Relaxed point defects in BiAsTe3 (P21/m)

Each is one defect in a periodic cell, named by the atoms that it adds and removes. Nearby atoms may have rearranged, and its site needn't be the most stable one. Unless it was free, the lattice is the bulk crystal's, which may come from another functional.

Fe in place of one Bi atom (As10Bi9FeTe30, charge -3, atomic moments summing to 2.3 μB), relaxed in r2SCAN+rVV10:
50
Lattice="-7.1657 8.3543 -0.0793 -2.0278 0 10.9496 7.1657 12.5315 0.0793" pbc="T T T"
Te -1.94 9.337 0.123
Te -1.928 5.227 0.234
Te -1.926 13.577 0.249
Te -5.324 11.04 0.307
Te -1.843 17.692 0.351
Te 5.514 13.511 0.916
Bi 0.736 9.342 1.475
Bi 0.962 17.747 1.521
Bi 0.799 5.29 1.598
Bi 0.796 13.513 1.582
Fe -6.55 9.504 2.418
Te -4.03 9.414 3.475
Te -0.413 19.722 3.573
Te -0.532 3.336 3.699
Te -0.437 7.358 3.711
Te -0.436 11.416 3.656
Te -0.368 15.668 3.722
Te -3.949 5.248 3.83
Te 3.18 9.447 3.796
Te -4.01 13.62 3.778
Te 3.205 13.645 3.844
As -6.444 9.436 4.768
As 0.902 9.519 5.301
As -3.135 7.465 5.356
As -3.058 11.485 5.435
As 0.977 13.714 5.421
As 0.944 17.778 5.432
As 0.954 5.251 5.481
As -2.944 15.8 5.528
As 4.182 11.583 5.609
As -2.848 3.135 5.735
Te -5.271 7.339 7.041
Te -5.239 11.496 7.021
Te -1.658 1.002 7.126
Te -1.699 9.442 7.089
Te 1.934 11.528 7.087
Te -1.652 13.6 7.096
Te 1.972 7.398 7.152
Te 1.91 15.658 7.185
Te -1.681 17.822 7.17
Te -1.499 4.931 7.386
Bi -2.859 7.205 9.128
Bi -2.818 11.5 9.233
Bi -2.718 15.656 9.307
Bi -2.644 2.934 9.697
Bi 4.349 11.595 9.737
Te -7.222 7.326 10.529
Te -0.084 7.253 10.521
Te -0.072 11.467 10.581
Te -0.005 15.552 10.607

Fe in place of one Bi atom (As10Bi9FeTe30, charge -2, atomic moments summing to 2.9 μB), relaxed in r2SCAN+rVV10:
50
Lattice="-7.1657 8.3543 -0.0793 -2.0278 0 10.9496 7.1657 12.5315 0.0793" pbc="T T T"
Te -1.941 9.342 0.166
Te -1.922 5.23 0.272
Te -5.335 11.037 0.277
Te -1.914 13.567 0.289
Te -1.844 17.689 0.336
Te 5.387 13.514 0.759
Bi 0.754 9.324 1.464
Bi 0.96 17.77 1.526
Bi 0.835 5.281 1.631
Bi 0.819 13.511 1.559
Fe -6.727 9.551 2.245
Te -4.009 9.359 3.54
Te -0.433 19.767 3.54
Te -0.532 3.297 3.708
Te -0.42 7.369 3.729
Te -0.423 11.419 3.68
Te -0.371 15.667 3.731
Te -3.941 5.228 3.834
Te 3.193 9.461 3.81
Te -3.981 13.617 3.775
Te 3.214 13.63 3.867
As -6.447 9.408 4.705
As 0.884 9.521 5.283
As -3.134 7.475 5.379
As 0.942 13.665 5.399
As -3.014 11.523 5.511
As -2.923 15.85 5.492
As 0.991 17.691 5.494
As 1.035 5.319 5.553
As 4.18 11.618 5.626
As -2.831 3.134 5.701
Te -5.233 11.515 7.049
Te -1.656 1.031 7.14
Te -5.259 7.323 7.068
Te 1.97 7.409 7.14
Te -1.695 9.435 7.111
Te 1.941 11.543 7.099
Te -1.644 13.549 7.083
Te 1.894 15.649 7.166
Te -1.676 17.781 7.18
Te -1.502 4.994 7.348
Bi -2.869 7.195 9.176
Bi -2.829 11.494 9.27
Bi -2.735 15.644 9.319
Bi -2.647 2.979 9.675
Bi 4.357 11.572 9.67
Te -0.068 7.235 10.548
Te -7.224 7.325 10.513
Te -0.071 11.451 10.58
Te -0.022 15.561 10.6

Fe in place of one Bi atom (As10Bi9FeTe30, atomic moments summing to 4.4 μB), loosely relaxed in r2SCAN+rVV10:
50
Lattice="-7.1657 8.3543 -0.0793 -2.0278 0 10.9496 7.1657 12.5315 0.0793" pbc="T T T"
Te -5.39 7.573 -0.021
Te -5.355 11.185 0.062
Te -1.945 5.24 0.298
Te -1.924 9.388 0.267
Te -1.946 13.58 0.298
Te 5.224 9.409 0.422
Te 5.108 13.59 0.373
Bi 0.814 9.377 1.541
Bi 0.766 13.556 1.55
Fe 0.231 1.023 1.581
Bi 0.772 5.229 1.701
Bi 0.815 17.782 1.706
Te -0.389 2.937 3.589
Te -0.401 20.057 3.557
Te -3.923 5.245 3.783
Te -0.408 7.373 3.762
Te -3.985 9.388 3.753
Te 3.244 9.421 3.834
Te -0.368 11.473 3.755
Te -3.941 13.594 3.788
Te -0.396 15.585 3.786
Te 3.211 13.58 3.874
As -6.314 9.391 5.206
As 0.969 9.446 5.333
As 0.922 13.569 5.382
As -2.823 3.073 5.529
As 1.029 5.305 5.51
As -2.993 7.415 5.457
As -3.002 11.405 5.471
As -2.86 15.673 5.545
As 1.056 17.689 5.515
As 4.228 11.522 5.578
Te -5.262 7.314 7.037
Te -5.257 11.478 7.02
Te -1.632 1.06 7.121
Te 1.941 7.299 7.108
Te -1.637 9.416 7.131
Te 2.001 11.467 7.128
Te 1.999 15.678 7.105
Te -1.568 5.128 7.234
Te -1.604 13.637 7.164
Te -1.626 17.763 7.197
Bi -2.785 7.268 9.294
Bi -2.835 11.488 9.295
Bi -2.756 15.679 9.351
Bi -2.668 3.149 9.467
Bi 4.347 11.5 9.554
Te -0.071 7.223 10.621
Te -0.094 11.483 10.565
Te -0.075 15.708 10.648

Fe in place of one Bi atom (As10Bi9FeTe30, charge +2, atomic moments summing to 3 μB), relaxed in r2SCAN+rVV10:
50
Lattice="-7.1657 8.3543 -0.0793 -2.0278 0 10.9496 7.1657 12.5315 0.0793" pbc="T T T"
Te -5.463 7.682 0.058
Te -5.386 11.125 0.107
Te -1.941 5.244 0.337
Te -1.889 9.386 0.275
Te -1.957 13.566 0.285
Te 5.225 9.399 0.419
Te 5.106 13.58 0.36
Bi 0.85 9.382 1.518
Bi 0.741 13.55 1.538
Fe 0.218 1.053 1.559
Bi 0.774 5.248 1.726
Bi 0.803 17.808 1.759
Te -0.439 20.183 3.42
Te -0.366 2.847 3.486
Te -0.424 7.377 3.75
Te -3.914 5.264 3.757
Te -3.96 9.383 3.782
Te 3.253 9.405 3.834
Te -0.362 11.468 3.767
Te -3.923 13.608 3.786
Te -0.438 15.562 3.752
Te 3.204 13.575 3.876
As -6.287 9.405 5.233
As 0.965 9.399 5.33
As 0.863 13.567 5.34
As 1.061 5.309 5.517
As -2.962 7.439 5.454
As -2.964 11.401 5.476
As 1.121 17.702 5.513
As -2.834 3.042 5.563
As 4.185 11.531 5.563
As -2.844 15.676 5.562
Te -5.26 7.299 7.035
Te -5.244 11.475 7.013
Te -1.651 1.067 7.111
Te 1.931 7.284 7.127
Te -1.627 9.413 7.132
Te 1.992 11.455 7.118
Te 1.997 15.687 7.082
Te -1.588 13.634 7.172
Te -1.61 17.748 7.216
Te -1.528 5.106 7.273
Bi -2.778 7.254 9.309
Bi -2.836 11.485 9.328
Bi -2.72 15.684 9.368
Bi -2.709 3.153 9.452
Bi 4.285 11.476 9.511
Te -0.088 11.482 10.544
Te -0.074 7.199 10.631
Te -0.066 15.743 10.703
